Relaxed structures: Pbcn FeAl3Si2(001) on Fm-3m Au(100)

1 cell of FeAl3Si2(001) on 4 of Au(100), with [010] along [011]; the film is strained by −3.3% and −3.3% in the plane and +1.8% along its normal. The learned potential PET-MAD placed the film on the substrate, for up to three pairs of terminations. DFT then relaxed up to 6 Å on each side of the interface, with the rest of the substrate held and the rest of the film rigid, and the same atoms of each slab alone.

The interface (18 Al, 24 Au, 6 Fe and 12 Si atoms), relaxed in r2SCAN+rVV10:
60
Lattice="5.8147 0 0 0 5.8147 0 0 0 38.4" pbc="T T F"
Au 1.456 1.448 6.742
Au 4.364 1.448 6.742
Au 1.456 4.355 6.742
Au 4.364 4.355 6.742
Au 0.001 2.9 8.779
Au 2.908 2.9 8.779
Au 0.001 5.807 8.779
Au 2.908 5.807 8.779
Au 1.46 1.457 10.847
Au 4.368 1.457 10.847
Au 1.46 4.364 10.847
Au 4.368 4.364 10.847
Au 0.019 0.001 12.89
Au 2.927 0.003 12.889
Au 0.026 2.91 12.882
Au 2.933 2.907 12.882
Au 1.491 1.46 14.891
Au 4.396 4.351 14.89
Au 4.42 1.51 14.974
Au 1.51 4.302 14.971
Au 2.92 0.146 16.956
Au 0.013 5.653 16.958
Au 0.437 2.682 17.295
Au 3.345 3.117 17.296
Al 4.491 1.224 18.619
Al 1.585 4.572 18.619
Al 0.809 2.321 19.898
Al 3.717 3.474 19.898
Si 2.55 0.58 20.3
Si 5.458 5.215 20.299
Fe 4.577 1.413 21.077
Fe 1.67 4.381 21.076
Si 2.62 2.451 21.967
Si 5.528 3.343 21.967
Al 0.808 0.67 22.181
Al 3.716 5.124 22.18
Al 4.461 1.442 23.465
Al 1.555 4.353 23.463
Al 2.329 2.246 24.759
Al 5.247 3.54 24.767
Si 0.551 0.476 24.93
Si 3.464 5.308 24.924
Fe 4.399 1.444 25.847
Fe 1.49 4.351 25.845
Si 0.559 2.401 26.767
Si 3.456 3.379 26.766
Al 2.339 0.637 26.93
Al 5.232 5.152 26.927
Al 4.47 1.448 28.223
Al 1.551 4.347 28.219
Al 0.825 2.21 29.492
Al 3.729 3.588 29.485
Si 2.604 0.459 29.683
Si 5.51 5.333 29.687
Fe 4.59 1.474 30.581
Fe 1.68 4.321 30.579
Si 2.616 2.372 31.406
Si 5.512 3.428 31.406
Al 0.811 0.56 31.683
Al 3.715 5.233 31.681

The strained slab of Pbcn FeAl3Si2(001) alone (18 Al, 6 Fe and 12 Si atoms), relaxed in r2SCAN+rVV10:
36
Lattice="5.8147 0 0 0 5.8147 0 0 0 26.88" pbc="T T F"
Al 4.534 0.954 6.874
Al 1.652 4.825 6.877
Al 0.818 2.357 8.157
Al 3.729 3.432 8.158
Si 2.595 0.603 8.573
Si 5.509 5.188 8.563
Fe 4.599 1.405 9.414
Fe 1.693 4.385 9.416
Si 2.647 2.461 10.256
Si 5.555 3.33 10.255
Al 0.832 0.672 10.469
Al 3.745 5.117 10.467
Al 4.478 1.427 11.77
Al 1.574 4.366 11.769
Al 2.332 2.245 13.067
Al 5.251 3.539 13.074
Si 0.554 0.475 13.237
Si 3.467 5.307 13.232
Fe 4.402 1.442 14.155
Fe 1.493 4.35 14.152
Si 0.562 2.4 15.075
Si 3.46 3.378 15.073
Al 2.342 0.636 15.237
Al 5.235 5.151 15.234
Al 4.473 1.447 16.531
Al 1.554 4.346 16.527
Al 0.828 2.209 17.799
Al 3.732 3.587 17.792
Si 2.607 0.458 17.991
Si 5.513 5.332 17.994
Fe 4.593 1.472 18.888
Fe 1.683 4.32 18.886
Si 2.62 2.371 19.713
Si 5.515 3.426 19.713
Al 0.814 0.558 19.99
Al 3.718 5.232 19.989

The interface (18 Al, 24 Au, 6 Fe and 12 Si atoms), relaxed in r2SCAN+rVV10:
60
Lattice="5.8147 0 0 0 5.8147 0 0 0 38.4" pbc="T T F"
Au 1.456 1.448 6.587
Au 4.364 1.448 6.587
Au 1.456 4.355 6.587
Au 4.364 4.355 6.587
Au 0.001 2.9 8.624
Au 2.908 2.9 8.624
Au 0.001 5.807 8.624
Au 2.908 5.807 8.624
Au 1.46 1.457 10.692
Au 4.368 1.457 10.692
Au 1.46 4.364 10.692
Au 4.368 4.364 10.692
Au 0.004 0.002 12.731
Au 2.912 0.003 12.729
Au 0.005 2.913 12.729
Au 2.912 2.915 12.731
Au 1.451 1.454 14.774
Au 4.358 1.463 14.774
Au 1.463 4.371 14.784
Au 4.37 4.36 14.784
Au 2.924 0.044 16.776
Au 0.017 2.874 16.776
Au 2.862 2.922 17.026
Au 5.769 5.81 17.026
Al 4.54 3.936 18.661
Al 1.632 4.796 18.661
Si 3.511 0.947 18.996
Si 0.603 1.972 18.996
Fe 5.471 0.05 19.823
Fe 2.564 2.868 19.823
Si 0.578 3.884 20.693
Si 3.485 4.849 20.693
Al 1.718 0.769 20.881
Al 4.625 2.149 20.882
Al 5.354 0.02 22.172
Al 2.447 2.898 22.173
Al 0.312 3.725 23.474
Al 3.224 5.002 23.478
Si 1.446 0.964 23.635
Si 4.347 1.946 23.641
Fe 5.287 0.007 24.555
Fe 2.381 2.914 24.558
Si 4.356 3.871 25.478
Si 1.438 4.849 25.477
Al 3.214 0.808 25.638
Al 0.321 2.107 25.641
Al 2.446 2.933 26.936
Al 5.346 5.803 26.932
Al 4.64 3.648 28.207
Al 1.729 5.089 28.201
Si 3.53 1.024 28.431
Si 0.624 1.891 28.431
Fe 2.588 2.946 29.29
Fe 5.493 5.786 29.288
Si 0.601 3.793 30.089
Si 3.495 4.943 30.087
Al 1.7 0.913 30.539
Al 4.612 1.998 30.533
Al 2.497 3.396 31.815
Al 5.384 5.315 31.817

The strained slab of Pbcn FeAl3Si2(001) alone (18 Al, 6 Fe and 12 Si atoms), relaxed in r2SCAN+rVV10:
36
Lattice="5.8147 0 0 0 5.8147 0 0 0 26.88" pbc="T T F"
Al 4.571 3.824 6.885
Al 1.664 4.911 6.885
Si 3.479 0.903 7.18
Si 0.571 2.018 7.18
Fe 5.465 0.038 8
Fe 2.557 2.882 7.999
Si 0.579 3.896 8.88
Si 3.486 4.838 8.881
Al 1.698 0.789 9.056
Al 4.605 2.131 9.057
Al 5.347 0.011 10.344
Al 2.44 2.908 10.344
Al 0.31 3.729 11.629
Al 3.221 4.999 11.634
Si 1.433 0.964 11.804
Si 4.334 1.947 11.81
Fe 5.274 0.007 12.725
Fe 2.368 2.914 12.727
Si 4.343 3.872 13.648
Si 1.425 4.85 13.646
Al 3.201 0.808 13.807
Al 0.308 2.108 13.81
Al 2.433 2.934 15.105
Al 5.332 5.804 15.101
Al 4.627 3.649 16.376
Al 1.716 5.089 16.37
Si 3.517 1.025 16.601
Si 0.611 1.891 16.6
Fe 2.575 2.946 17.459
Fe 5.48 5.787 17.457
Si 0.588 3.793 18.258
Si 3.482 4.943 18.256
Al 1.687 0.914 18.708
Al 4.599 1.998 18.703
Al 2.484 3.396 19.984
Al 5.371 5.315 19.986

The interface (18 Al, 24 Au, 6 Fe and 12 Si atoms), relaxed in r2SCAN+rVV10:
60
Lattice="5.8147 0 0 0 5.8147 0 0 0 40.32" pbc="T T F"
Au 1.456 1.448 7.211
Au 4.364 1.448 7.211
Au 1.456 4.355 7.211
Au 4.364 4.355 7.211
Au 0.001 2.9 9.248
Au 2.908 2.9 9.248
Au 0.001 5.807 9.248
Au 2.908 5.807 9.248
Au 1.46 1.457 11.316
Au 4.368 1.457 11.316
Au 1.46 4.364 11.316
Au 4.368 4.364 11.316
Au 0.039 0 13.334
Au 2.931 0.008 13.348
Au 0.042 2.925 13.351
Au 2.945 2.902 13.364
Au 4.48 1.44 15.288
Au 1.504 4.372 15.323
Au 1.51 1.422 15.519
Au 4.37 4.431 15.486
Au 3.287 2.583 17.458
Au 0.147 3.401 17.55
Au 5.125 0.343 17.834
Au 2.4 5.197 17.876
Al 1.404 1.523 18.738
Al 3.603 2.671 19.98
Al 0.578 3.767 20.014
Si 5.344 0.68 20.344
Si 2.563 5.509 20.343
Fe 1.541 1.648 21.174
Fe 4.454 4.602 21.275
Si 5.388 2.634 22.005
Si 2.469 3.589 22.01
Al 3.593 0.913 22.268
Al 0.713 5.362 22.253
Al 1.417 1.675 23.551
Al 4.338 4.594 23.564
Al 5.091 2.477 24.866
Al 2.195 3.771 24.873
Si 3.313 0.707 25.036
Si 0.412 5.539 25.03
Fe 1.346 1.675 25.953
Fe 4.252 4.582 25.951
Si 3.321 2.632 26.874
Si 0.404 3.61 26.872
Al 5.101 0.868 27.036
Al 2.179 5.383 27.033
Al 1.418 1.688 28.326
Al 4.323 4.577 28.34
Al 3.598 2.427 29.616
Al 0.684 3.799 29.645
Si 5.389 0.693 29.846
Si 2.463 5.566 29.826
Fe 1.542 1.686 30.644
Fe 4.446 4.564 30.694
Si 5.333 2.64 31.597
Si 2.511 3.667 31.556
Al 3.583 0.742 31.877
Al 0.627 5.414 31.889
Al 1.437 1.931 33.124

The strained slab of Pbcn FeAl3Si2(001) alone (18 Al, 6 Fe and 12 Si atoms), relaxed in r2SCAN+rVV10:
36
Lattice="5.8147 0 0 0 5.8147 0 0 0 28" pbc="T T F"
Al 1.47 1.398 6.804
Al 3.627 2.614 8.086
Al 0.662 3.751 8.088
Si 5.352 0.755 8.38
Si 2.525 5.456 8.393
Fe 4.481 4.606 9.246
Fe 1.58 1.673 9.29
Si 5.428 2.653 10.099
Si 2.509 3.595 10.114
Al 3.618 0.889 10.318
Al 0.716 5.386 10.297
Al 1.455 1.66 11.619
Al 4.378 4.582 11.607
Al 5.13 2.477 12.911
Al 2.233 3.771 12.918
Si 3.351 0.707 13.081
Si 0.45 5.539 13.075
Fe 1.385 1.675 13.998
Fe 4.291 4.582 13.996
Si 3.359 2.632 14.919
Si 0.442 3.61 14.917
Al 5.14 0.868 15.081
Al 2.217 5.383 15.078
Al 1.457 1.688 16.37
Al 4.361 4.577 16.385
Al 3.636 2.427 17.66
Al 0.723 3.799 17.69
Si 5.427 0.693 17.891
Si 2.502 5.566 17.871
Fe 1.58 1.686 18.689
Fe 4.485 4.564 18.739
Si 5.371 2.64 19.642
Si 2.55 3.667 19.601
Al 3.621 0.742 19.922
Al 0.665 5.414 19.934
Al 1.475 1.931 21.169
